Relaxed structures: amorphous SiO2/HfO2 with an oxide layer of 50% Pa and 50% Ti

Each slab has the added oxide between SiO2 below and HfO2 above. Learned potentials melted, quenched and relaxed it. DFT then relaxed only its middle, for up to 12 steps.

A slab (Hf24O114Pa4Si24Ti4), relaxed in r2SCAN:
170
Lattice="10.5 0 0 0 10.5 0 0 0 29" pbc="T T F"
O 0.204 5.249 5.03
O 2.096 7.242 5.163
O 9.776 2.42 5.285
O 7.091 1.838 5.43
O 10 7.893 5.386
O 7.37 8.236 5.368
O 4.869 7.239 5.499
O 8.949 10.359 5.494
Si 0.604 6.722 5.651
Si 8.625 1.405 5.917
Si 10.411 3.842 5.867
O 4.255 3.054 6.035
Si 3.409 7.758 6.008
Si 8.78 8.806 5.967
O 3.461 9.398 6.032
Si 6.324 7.329 6.221
Si 5.748 2.313 6.318
O 1.421 3.504 6.45
O 7.015 5.874 6.41
O 5.224 0.851 6.839
O 9.135 4.276 6.779
O 2.651 1.291 7.026
Si 2.862 2.906 6.957
Si 3.783 0.12 7.064
O 6.499 3.457 7.19
Si 7.624 4.631 7.234
O 0.657 6.54 7.268
O 3.221 7.095 7.486
O 8.755 1.414 7.56
O 8.639 8.682 7.615
O 6.136 8.044 7.684
Si 1.826 6.92 8.309
O 3.176 3.6 8.415
O 3.758 9.966 8.525
Si 7.291 8.768 8.575
O 7.843 4.937 8.798
O 7.026 10.352 8.822
Si 8.26 0.904 9.024
O 1.754 8.309 9.173
O 2.003 5.737 9.365
O 7.877 2.307 9.73
Si 3.122 9.07 9.675
Si 2.776 4.381 9.777
O 9.311 0.028 9.937
Si 8.202 3.882 9.992
O 4.283 8.009 10.078
O 7.073 8.122 10.051
O 9.758 4.094 10.325
O 4.085 4.621 10.679
O 1.729 3.636 10.754
Si 5.682 7.927 10.909
O 2.86 10.004 10.964
O 7.35 4.225 11.297
O 5.721 6.424 11.439
Si 0.391 4.219 11.46
Si 9.425 10.081 11.515
O 9.843 8.544 11.934
Si 4.605 5.413 11.998
O 0.453 5.774 11.987
O 10.47 0.625 12.148
O 5.526 8.96 12.158
O 7.984 10.287 12.243
O 0.106 3.22 12.701
Si 6.976 3.999 12.822
O 3.453 6.085 12.901
O 4.784 0.98 12.974
O 5.433 4.438 13.014
Ti 0.373 7.317 12.954
O 1.786 8.566 13.01
Pa 3.444 9.787 12.963
Si 0.487 1.725 13.188
O 2.093 1.403 13.311
O 6.973 2.473 13.326
O 7.172 7.168 13.562
O 8.071 4.716 13.761
Pa 7.315 9.214 13.92
Si 5.781 1.683 14.026
O 2.684 3.829 14.394
Si 8.031 6.143 14.479
O 1.355 6.608 14.472
O 9.493 6.874 14.507
O 10.452 1.535 14.708
Ti 2.904 5.584 14.655
O 5.098 8.701 14.747
O 6.587 0.534 14.875
Ti 2.928 2.121 14.919
O 9.229 9.578 14.932
O 3.236 10.497 15.081
O 4.819 2.201 15.253
O 4.45 6.061 15.555
O 7.19 6.089 15.875
Ti 5.538 7.311 16.187
Pa 0.068 10.493 16.199
Hf 0.289 6.624 16.27
O 6.909 8.808 16.301
O 1.021 8.693 16.411
Pa 4.932 10.291 16.399
O 2.199 1.94 16.515
O 1.978 5.483 16.504
O 9.546 5.125 16.701
O 4.238 8.361 17.165
Hf 7.907 5.447 17.78
O 9.104 10.321 17.798
O 8.987 7.36 17.936
O 3.605 0.155 18.102
O 6.351 7.026 18.106
O 6.22 10.484 18.12
O 6.74 3.887 18.183
O 1.127 0.167 18.294
O 1.028 7.023 18.26
Hf 7.691 8.915 18.339
O 1.001 3.486 18.376
Hf 2.221 5.183 18.461
Hf 2.409 1.933 18.623
O 3.68 3.824 18.576
Hf 2.493 8.675 18.58
O 3.429 6.712 19.018
Hf 5.457 3.477 19.648
O 9.067 5.274 19.555
Hf 10.164 0.179 19.747
O 9.177 1.883 19.682
Hf 5.073 0.187 19.817
Hf 10.165 7.133 19.755
Hf 5.177 7.193 19.812
O 3.942 1.832 19.932
Hf 10.173 3.55 19.86
O 9.087 8.905 19.955
O 3.914 8.953 19.971
O 6.465 8.83 20.142
O 1.168 8.752 20.168
O 1.175 1.796 20.283
O 6.402 1.788 20.286
O 1.103 5.346 20.253
O 6.014 5.371 20.286
O 5.216 0.086 21.897
O 10.467 0.087 21.896
O 5.216 3.586 21.899
O 10.467 3.585 21.893
O 5.216 7.085 21.895
O 10.465 7.091 21.895
O 2.495 0.09 22.09
O 7.745 0.083 22.096
O 2.495 3.589 22.092
O 7.743 3.582 22.092
O 2.494 7.091 22.087
O 7.744 7.087 22.094
Hf 1.381 1.839 22.378
Hf 6.629 1.833 22.382
Hf 1.38 5.34 22.376
Hf 6.63 5.334 22.38
Hf 1.377 8.84 22.376
Hf 6.63 8.835 22.381
Hf 3.964 0.087 23.482
Hf 9.217 0.085 23.484
Hf 3.966 3.588 23.483
Hf 9.217 3.584 23.479
Hf 3.964 7.088 23.479
Hf 9.216 7.088 23.482
O 0.013 5.339 23.849
O 5.255 8.835 23.849
O 0.012 1.838 23.852
O 2.819 1.839 23.907
O 5.261 1.835 23.855
O 8.07 1.836 23.909
O 2.82 5.34 23.902
O 5.263 5.339 23.855
O 8.072 5.334 23.904
O 0.008 8.84 23.851
O 2.813 8.839 23.906
O 8.065 8.836 23.914

A slab (Hf24O114Pa4Si24Ti4), relaxed in r2SCAN:
170
Lattice="10.5 0 0 0 10.5 0 0 0 29" pbc="T T F"
O 7.592 0.254 5.09
O 5.003 0.852 5.08
O 8.409 8.034 5.095
O 10.147 10.115 5.316
O 2.281 0.068 5.366
O 4.732 4.597 5.53
O 7.334 5.437 5.467
O 6.743 2.852 5.636
Si 8.635 9.6 5.617
Si 6.46 1.243 5.75
O 3.147 2.494 5.833
O 2.041 4.934 5.803
Si 3.574 0.929 5.878
O 9.927 5.965 5.9
Si 8.407 6.592 5.926
Si 6.264 4.363 6.085
Si 3.355 4.049 6.218
Si 0.918 10.482 6.264
Si 0.693 5.272 6.671
O 0.814 1.424 6.987
O 8.428 9.501 7.227
O 6.341 0.931 7.343
O 0.218 3.897 7.336
O 3.861 0.274 7.354
O 7.872 6.981 7.418
O 5.873 8.886 7.534
O 0.94 9.397 7.468
O 6.105 4.55 7.717
O 3.555 4.084 7.844
O 1.153 6.205 7.899
Si 7.405 8.448 7.922
Si 5.293 10.36 7.995
Si 0.314 2.493 8.077
O 9.287 2.164 8.47
Si 4.897 4.13 8.758
Si 0.437 9.491 9.031
O 1.347 2.443 9.316
O 9.521 10.236 9.341
Si 0.914 6.499 9.447
O 5.232 2.711 9.465
O 7.488 8.423 9.538
O 5.271 0.108 9.589
O 0.312 8.002 9.584
Si 8.984 1.213 9.754
O 4.926 5.258 9.917
O 1.449 10.366 9.997
O 2.4 6.591 10.101
O 7.477 1.324 10.227
O 0.027 5.427 10.248
Si 5.856 1.461 10.298
Si 1.159 1.374 10.526
O 10.07 1.618 10.955
O 8.171 4.227 10.998
Si 7.553 8.044 11.11
Si 5.401 5.717 11.396
O 6.69 6.675 11.37
O 2.57 4.361 11.507
Si 2.609 5.993 11.573
O 2.114 1.757 11.743
O 9.084 7.891 11.661
O 5.436 1.594 11.855
O 6.817 9.192 12.002
Pa 9.614 4.564 12.069
O 4.087 6.447 12.08
O 5.671 4.421 12.34
Si 2.228 3.167 12.546
O 1.306 6.458 12.456
Ti 5.203 2.892 13.122
Pa 0.196 8.176 13.115
O 8.694 2.875 13.317
O 0.851 3.542 13.303
O 2.377 8.774 13.305
O 3.438 2.992 13.592
Si 6.698 9.249 13.627
O 9.32 6.171 13.705
O 10.188 9.99 13.751
O 7.186 0.21 14.108
O 5.201 8.879 14.14
O 7.702 8.113 14.228
Pa 8.862 1.43 14.643
Ti 3.492 8.619 14.663
O 5.933 2.899 14.775
Si 8.214 6.694 14.807
O 7.014 5.625 14.95
O 1.551 5.389 15.081
O 0.662 1.602 15.206
O 0.9 8.029 15.351
Ti 1.344 3.566 15.529
O 3.073 10.032 15.715
Ti 6.681 4.111 15.892
Si 1.555 6.662 16.03
O 8.184 3.142 16.141
O 3.186 7.163 16.071
O 9.238 0.112 16.209
O 8.967 6.956 16.178
Pa 1.011 10.324 16.266
O 2.819 3.244 16.488
O 0.076 3.819 16.679
O 5.708 4.475 17.417
O 0.897 6.404 17.505
O 2.127 0.951 17.797
O 5.056 8.781 17.909
O 10.423 8.991 17.875
O 4.866 1.635 18.024
O 2.482 8.819 18.044
O 7.717 1.604 18.131
O 10.25 1.558 18.056
Hf 9.102 3.276 18.089
Hf 3.961 3.458 18.139
O 8.279 5.217 18.109
Hf 9.185 7.1 18.133
O 7.877 8.708 18.097
Hf 3.757 7.195 18.171
O 3.082 5.287 18.264
Hf 3.894 10.402 18.363
Hf 8.984 10.474 18.444
O 5.402 6.742 19.32
O 0.189 3.696 19.392
Hf 1.374 5.34 19.423
Hf 1.194 1.684 19.509
Hf 6.703 5.124 19.478
Hf 6.456 8.617 19.511
Hf 6.353 1.71 19.584
Hf 1.158 8.748 19.591
O 5.387 3.542 19.743
O 0.063 6.95 19.727
O 2.674 3.222 19.784
O 5.32 10.393 19.827
O 7.937 3.401 19.937
O 2.652 7.106 19.95
O 0.019 10.447 19.922
O 7.854 6.956 19.957
O 7.787 10.398 20.049
O 2.631 10.478 20.014
O 1.503 1.693 21.621
O 6.752 1.697 21.632
O 1.5 5.197 21.625
O 6.748 5.199 21.638
O 1.499 8.688 21.621
O 6.746 8.692 21.634
O 4.032 1.692 21.822
O 9.279 1.694 21.826
O 4.03 5.193 21.819
O 9.277 5.194 21.826
O 4.028 8.69 21.827
O 9.275 8.69 21.83
Hf 2.917 3.442 22.104
Hf 8.164 3.443 22.119
Hf 2.913 6.941 22.107
Hf 8.161 6.942 22.12
Hf 2.918 10.441 22.104
Hf 8.167 10.442 22.116
Hf 0.257 1.69 23.209
Hf 5.502 1.691 23.216
Hf 0.251 5.191 23.212
Hf 5.496 5.192 23.219
Hf 0.255 8.688 23.211
Hf 5.5 8.69 23.219
O 1.55 3.438 23.578
O 4.353 3.444 23.635
O 6.796 3.439 23.593
O 9.609 3.444 23.64
O 1.55 6.944 23.585
O 4.353 6.938 23.638
O 6.796 6.946 23.599
O 9.607 6.939 23.642
O 1.55 10.439 23.575
O 4.355 10.443 23.638
O 6.797 10.444 23.587
O 9.61 10.442 23.638

A slab (Hf24O114Pa4Si24Ti4), relaxed in r2SCAN:
170
Lattice="10.5 0 0 0 10.5 0 0 0 30" pbc="T T F"
O 1.678 7.81 5.492
O 2.26 10.498 5.725
O 1.025 2.388 5.935
O 1.518 5.007 5.99
O 9.948 6.637 5.957
O 4.038 8.484 6.144
O 7.526 5.428 6.263
Si 1.042 6.544 6.274
Si 2.509 8.99 6.25
Si 2.102 1.363 6.6
O 3.497 2.172 6.59
O 5.216 6.1 6.625
O 5.747 3.474 6.665
Si 0.705 3.779 6.71
O 9.637 4.157 6.683
O 5.687 0.768 6.75
Si 9.001 5.64 6.812
Si 6.244 4.941 7.111
Si 4.978 2.168 7.204
Si 4.938 7.596 7.153
O 6.199 8.6 7.425
O 2.074 9.091 7.803
O 1.365 6.654 7.873
Si 6.011 10.142 7.891
O 1.629 1.094 8.149
O 0.963 3.523 8.312
O 8.922 6.267 8.304
O 4.189 7.248 8.521
O 7.383 0.137 8.559
O 9.574 1.588 8.608
O 6.573 4.87 8.718
O 4.911 2.234 8.848
Si 1.471 7.997 8.798
O 4.709 10.22 8.917
Si 0.591 2.062 8.952
O 10.448 8.305 9.225
Si 8.236 1.189 9.427
O 7.473 2.59 9.549
Si 9.247 7.257 9.511
Si 4.367 0.986 9.854
O 7.917 8.046 9.946
Si 7.001 4.038 10.051
Si 4.019 7.448 10.124
O 2.433 7.936 10.13
O 0.78 2.239 10.531
O 2.931 0.634 10.576
O 5.223 8.355 10.706
O 8.574 0.649 10.928
O 8.149 4.793 10.883
O 9.981 6.639 10.866
O 5.344 1.181 11.112
O 5.826 3.76 11.169
O 4.106 6.163 11.153
Ti 6.936 8.258 11.476
O 0.383 9.208 11.624
Ti 1.79 10.347 11.841
Si 10.191 7.827 12.045
Si 5.727 2.416 12.069
Si 0.815 2.69 12.089
O 6.575 6.545 12.244
Si 7.904 0.531 12.42
O 6.835 9.822 12.385
O 10.182 3.738 12.497
Si 4.984 6.327 12.532
O 8.646 7.903 12.536
O 2.268 3.254 12.557
O 0.801 1.174 12.789
O 7.126 1.942 12.767
Pa 8.813 5.392 12.844
O 2.664 9.383 13.012
O 0.344 6.856 13.149
O 4.69 2.544 13.273
O 4.542 7.664 13.331
O 4.878 5.124 13.567
O 8.891 0.308 13.655
Si 3.188 2.808 13.817
O 7.686 4.286 14.013
Si 3.334 8.351 14.122
O 2.767 1.426 14.507
O 2.317 7.268 14.742
O 0.259 9.178 14.933
O 3.193 3.949 14.984
Pa 10.437 0.728 15.11
O 9.716 2.549 15.098
Si 4.576 4.802 15.126
O 9.435 6.247 15.145
Ti 0.512 7.394 15.084
O 3.863 9.304 15.294
Pa 7.53 2.851 15.74
O 5.675 3.801 15.786
O 4.606 6.116 16.03
Hf 3.559 0.485 16.136
O 8.433 0.757 16.485
O 5.442 1.028 16.516
O 1.581 0.879 16.653
O 8.481 4.31 16.665
Ti 7.221 9.513 16.703
O 8.398 8.249 16.796
O 0.522 7.172 16.959
Hf 9.019 6.2 17.145
O 5.848 8.457 17.108
O 7.053 2.547 18.108
Pa 5.094 6.601 18.064
O 7.088 5.753 18.23
O 3.297 7.732 18.244
O 3.533 10.413 18.202
O 3.468 2.364 18.326
O 10.402 2.466 18.335
O 3.269 5.16 18.267
O 10.397 5.306 18.386
O 7.059 10.358 18.426
O 10.37 10.437 18.444
Hf 5.272 1.37 18.624
Hf 1.675 6.428 18.558
Hf 1.613 1.329 18.666
Hf 8.751 1.303 18.665
O 8.676 8.051 19.608
Hf 3.469 3.874 19.826
Hf 7.037 4.166 19.777
O 1.466 8.021 19.813
O 5.285 8.049 19.811
Hf 3.425 9.159 19.762
Hf 10.353 3.937 19.878
Hf 10.308 9.142 19.913
O 5.322 2.861 19.978
Hf 7.01 9.065 19.979
O 1.677 2.834 20.074
O 8.614 2.769 20.076
O 5.198 5.332 20.17
O 1.788 0.037 20.275
O 5.165 0.071 20.265
O 1.682 5.338 20.314
O 8.653 0.064 20.366
O 8.678 5.233 20.395
O 3.439 4.166 21.967
O 6.941 4.166 21.968
O 10.441 4.168 21.97
O 3.441 9.416 21.956
O 6.938 9.418 21.957
O 10.441 9.421 21.955
O 3.44 1.442 22.151
O 6.94 1.443 22.154
O 10.44 1.447 22.152
O 3.441 6.69 22.162
O 6.941 6.691 22.16
O 10.441 6.693 22.15
Hf 1.689 0.328 22.438
Hf 5.189 0.326 22.436
Hf 8.69 0.329 22.437
Hf 1.689 5.575 22.451
Hf 5.19 5.576 22.452
Hf 8.691 5.575 22.452
Hf 3.44 2.908 23.546
Hf 6.94 2.908 23.549
Hf 3.441 8.164 23.543
Hf 6.941 8.165 23.543
Hf 10.441 8.163 23.537
Hf 10.441 2.909 23.55
O 1.691 4.202 23.923
O 5.189 4.201 23.921
O 8.689 4.201 23.925
O 1.689 9.454 23.909
O 5.188 9.455 23.91
O 8.687 9.454 23.906
O 1.69 1.759 23.969
O 5.188 1.759 23.967
O 8.69 1.759 23.971
O 1.686 7.014 23.972
O 5.191 7.015 23.975
O 8.694 7.015 23.972

A slab (Hf24O114Pa4Si24Ti4), relaxed in r2SCAN:
170
Lattice="10.5 0 0 0 10.5 0 0 0 29" pbc="T T F"
O 0.426 2.668 5.007
O 3.056 2.138 5.129
O 5.72 2.302 5.072
O 8.345 2.953 5.16
O 6.562 4.777 5.638
Si 6.883 3.196 5.767
Si 4.426 1.811 5.92
Si 9.728 3.36 5.868
Si 1.737 2.535 5.963
O 10.031 4.957 5.993
O 4.343 6.039 5.962
O 3.531 8.483 6.04
O 1.696 6.511 6.141
O 4.562 0.267 6.296
Si 3.181 6.99 6.542
O 1.871 3.975 6.731
Si 5.746 5.693 6.687
Si 0.891 5.282 6.833
O 1.403 1.349 7.039
O 6.633 6.939 7.175
Si 4.098 9.515 7.163
O 4.299 2.592 7.343
O 6.863 2.815 7.362
O 9.836 2.84 7.422
O 9.449 0.381 7.897
Si 0.095 1.511 7.995
O 5.412 4.876 8.048
O 5.341 8.984 8.052
Si 5.512 3.273 8.162
O 3.284 7.019 8.177
O 7.892 8.933 8.224
O 2.936 9.624 8.315
O 0.522 5.616 8.371
Si 6.588 8.017 8.379
Si 8.599 10.123 9.059
Si 2.867 8.171 9.244
O 0.57 1.997 9.499
O 7.477 0.608 9.743
O 5.38 2.908 9.717
O 6.383 7.377 9.831
Si 0.705 6.064 9.864
O 1.535 7.488 9.927
O 9.734 6.463 10.399
O 9.489 9.631 10.352
O 1.167 4.616 10.475
O 3.899 8.19 10.478
Si 0.46 3.126 10.693
Si 5.423 8.055 10.964
O 9.414 3.263 11.149
Si 6.821 0.392 11.212
O 5.913 9.574 11.167
Si 5.179 3.001 11.319
O 6.062 1.692 11.817
O 3.652 2.952 11.802
O 5.642 4.402 11.941
Si 9.133 6.452 11.877
O 7.835 5.496 12.044
Si 9.224 9.432 11.964
O 1.2 2.658 12.077
O 5.599 7.066 12.222
O 8.632 7.94 12.21
O 8.018 0.034 12.313
Si 6.318 5.671 12.651
O 10.14 5.598 12.821
Si 2.463 3.342 12.856
O 10.493 9.531 12.921
Hf 9.171 3.635 13.098
O 2.077 4.903 13.186
O 2.441 9.008 13.583
O 5.104 10.163 13.708
O 9.84 1.926 13.867
O 7.458 3.199 13.998
Si 0.905 8.842 14.119
Si 0.893 5.564 14.197
O 6.448 5.64 14.249
O 2.837 2.664 14.276
O 0.646 7.234 14.264
Pa 6.663 0.448 14.684
O 10.389 4.306 14.749
O 7.506 8.812 14.694
Ti 3.831 9.137 14.741
O 4.646 7.425 14.93
O 3.157 0.206 15.547
O 0.607 9.733 15.477
O 5.365 2.272 15.604
O 1.903 5.533 15.619
O 8.273 0.709 15.726
Hf 6.591 4.043 15.655
Ti 3.444 1.923 15.857
Pa 10.034 2.182 15.869
Ti 3.364 6.491 16.04
Pa 6.68 7.559 15.971
O 2.66 8.208 16.108
O 5.491 9.665 16.21
O 4.839 5.062 16.271
O 7.818 5.76 16.433
O 1.573 1.79 16.532
O 8.393 3.313 16.53
Pa 1.599 10.13 17.408
O 3.82 1.199 17.716
O 9.96 0.946 17.814
O 5.827 6.883 17.776
O 10.498 3.56 17.943
O 3.165 6.313 17.942
Hf 8.743 4.818 18.036
O 10.392 6.099 17.99
O 7.188 8.929 18.01
O 6.985 0.906 18.123
O 3.248 3.744 18.104
O 6.625 3.951 18.07
O 10.205 9.005 18.076
O 3.378 9.197 18.238
Hf 5.235 10.242 18.272
Hf 1.544 4.944 18.426
Hf 4.904 5.007 18.405
Ti 8.582 10.224 18.575
O 1.622 1.085 19.292
O 8.336 6.349 19.39
Hf 3.36 2.225 19.495
Hf 10.372 2.184 19.527
Hf 6.813 2.356 19.535
Hf 10.307 7.554 19.502
Hf 6.741 7.554 19.555
Hf 3.256 7.653 19.594
O 5.103 1.128 19.819
O 8.616 3.582 19.826
O 8.645 1.016 19.927
O 1.58 6.327 19.86
O 4.96 6.354 19.947
O 5.162 8.943 19.946
O 1.511 3.59 20.017
O 5.04 3.616 20.004
O 1.509 8.805 19.973
O 8.584 8.878 20.032
O 3.312 2.478 21.659
O 6.82 2.476 21.663
O 10.31 2.478 21.662
O 3.311 7.73 21.652
O 6.815 7.725 21.654
O 10.309 7.729 21.652
O 3.314 10.256 21.848
O 6.813 10.253 21.843
O 10.309 10.256 21.846
O 3.309 5.002 21.855
O 6.812 5.002 21.855
O 10.308 5.003 21.854
Hf 1.558 3.889 22.145
Hf 5.06 3.89 22.146
Hf 8.56 3.885 22.149
Hf 1.56 9.142 22.132
Hf 5.062 9.139 22.136
Hf 8.561 9.136 22.132
Hf 3.313 1.225 23.241
Hf 6.813 1.218 23.241
Hf 10.31 1.221 23.242
Hf 3.308 6.478 23.239
Hf 6.811 6.475 23.241
Hf 10.309 6.477 23.238
O 1.562 2.516 23.616
O 5.06 2.516 23.616
O 8.561 2.513 23.624
O 1.557 7.769 23.605
O 5.057 7.771 23.61
O 8.56 7.768 23.61
O 1.56 0.074 23.661
O 5.065 0.074 23.664
O 8.559 0.069 23.662
O 1.558 5.328 23.669
O 5.06 5.33 23.668
O 8.558 5.326 23.672

A slab (Hf24O114Pa4Si24Ti4), relaxed in r2SCAN:
170
Lattice="10.5 0 0 0 10.5 0 0 0 30" pbc="T T F"
O 8.34 2.939 5.456
O 9.342 5.638 5.695
O 2.795 9.296 5.886
O 4.373 0.968 6.044
O 0.24 7.899 6.019
O 0.444 3.66 6.054
Si 9.357 4.074 6.142
O 2.63 5.498 6.16
O 7.881 7.636 6.416
O 5.598 9.187 6.466
O 5.832 3.13 6.584
Si 9.432 7.019 6.563
Si 4.148 9.952 6.591
O 2.979 3.093 6.661
Si 1.805 4.212 6.786
O 5.072 6.774 6.754
Si 1.552 8.604 6.759
Si 4.413 2.364 6.892
Si 7.42 2.819 6.864
Si 6.339 7.835 7.03
Si 3.541 6.37 7.209
O 8.438 3.956 7.54
O 2.469 7.542 7.623
O 0.802 9.751 7.622
O 7.462 1.465 7.797
O 9.897 6.681 8.103
O 1.189 4.68 8.243
O 3.784 10.035 8.184
O 4.423 2.023 8.481
O 3.766 5.393 8.483
O 6.7 7.83 8.608
O 9.77 1.144 8.848
Si 0.62 0.262 8.862
O 1.883 1.278 8.862
Si 3.447 0.871 9.045
Si 0.252 5.694 9.104
Si 8.202 1.289 9.252
O 7.727 5.564 9.474
O 7.945 2.735 9.927
O 9.956 4.512 9.885
Si 6.849 6.842 9.866
Si 4.045 5.716 10.041
O 7.736 0.021 10.169
Si 8.408 4.277 10.179
O 0.781 6.627 10.275
O 0.771 10.028 10.329
O 5.528 6.137 10.377
O 3.23 6.996 10.623
O 3.618 0.875 10.682
O 3.692 4.358 10.828
O 7.294 7.907 10.956
Si 7.886 9.345 11.312
Si 1.853 6.848 11.461
O 9.395 8.964 11.674
O 8.107 4.446 11.755
Si 0.414 9.469 11.82
Si 3.764 1.504 12.174
O 1.397 8.215 12.191
O 5.3 1.923 12.428
Si 3.322 4.45 12.414
O 2.094 5.565 12.457
O 8.299 1.88 12.658
O 2.809 2.849 12.667
O 7.115 9.713 12.709
Si 8.635 3.459 12.904
O 10.245 3.644 13.044
O 0.365 10.484 13.093
O 3.434 0.295 13.239
O 4.579 4.905 13.287
O 7.351 6.647 13.525
Pa 6.7 1.171 13.867
O 7.611 3.76 14.157
Ti 0.938 3.042 14.298
Hf 7.12 8.332 14.423
Hf 6.165 5.365 14.469
Si 3.203 0.582 14.836
O 8.545 0.215 14.93
Ti 10.365 0.384 14.854
O 1.734 1.316 14.93
O 1.689 4.474 15.01
O 6.045 10 15.102
O 5.555 7.276 15.244
O 4.291 1.695 15.256
O 10.057 2.417 15.291
O 5.263 4.137 15.848
O 0.199 6.559 15.823
O 2.834 6.804 15.83
O 6.845 1.969 15.908
O 3.181 9.809 15.871
Si 1.599 5.776 16.021
O 0.333 9.592 15.991
O 8.194 8.377 16.058
O 7.619 5.388 16.162
Pa 8.216 3.588 16.648
Hf 4.209 7.901 16.627
Ti 5.037 2.634 16.742
Hf 9.901 7.886 17.069
Pa 7.356 10.421 17.198
O 1.665 5.152 17.49
O 5.472 0.856 17.601
Hf 1.861 10.181 17.613
O 0.613 1.165 17.679
O 8.511 1.642 17.827
O 5.907 8.7 17.866
O 6.495 3.506 18.056
O 4.67 6.331 18.069
O 3.991 3.407 18.156
O 9.72 3.832 18.176
O 1.008 8.407 18.181
O 3.455 8.933 18.349
O 8.92 9.426 18.329
O 3.158 1.083 18.541
O 9.594 6.487 18.552
Ti 5.267 4.668 18.81
Hf 10.176 2.039 19.056
Hf 0.63 5.061 19.14
Hf 4.704 10.441 19.232
O 6.802 0.023 19.53
Hf 5.679 7.506 19.46
O 6.722 5.721 19.631
O 1.325 3.182 19.731
O 1.588 10.2 19.895
Hf 3.267 2.683 20.011
O 1.855 6.417 20.003
Hf 8.542 6.412 20.301
Pa 1.855 8.355 20.323
Hf 8.469 9.785 20.316
O 4.46 4.316 20.45
O 7.309 8.067 20.425
O 9.589 0.961 20.626
O 4.401 8.42 20.635
O 4.442 1.221 20.739
O 9.764 4.879 20.718
O 9.871 8.149 20.744
O 3.15 2.892 22.402
O 8.401 2.892 22.392
O 3.151 6.391 22.404
O 8.402 6.391 22.392
O 3.15 9.893 22.403
O 8.401 9.893 22.393
O 0.428 2.889 22.593
O 5.676 2.887 22.598
O 0.429 6.389 22.591
O 5.676 6.386 22.596
O 0.427 9.887 22.594
O 5.676 9.887 22.598
Hf 4.563 1.138 22.89
Hf 9.815 1.138 22.878
Hf 4.563 4.637 22.889
Hf 9.815 4.638 22.877
Hf 4.564 8.137 22.888
Hf 9.815 8.137 22.877
Hf 1.898 2.887 23.985
Hf 7.152 2.886 23.98
Hf 1.897 6.387 23.985
Hf 7.151 6.386 23.979
Hf 1.898 9.886 23.986
Hf 7.152 9.886 23.98
O 8.445 1.14 24.35
O 8.444 4.639 24.348
O 8.444 8.139 24.347
O 0.751 1.137 24.406
O 3.192 1.141 24.362
O 6.005 1.137 24.411
O 0.751 4.639 24.407
O 3.192 4.638 24.361
O 6.005 4.637 24.41
O 0.75 8.136 24.407
O 3.192 8.14 24.359
O 6.004 8.136 24.41
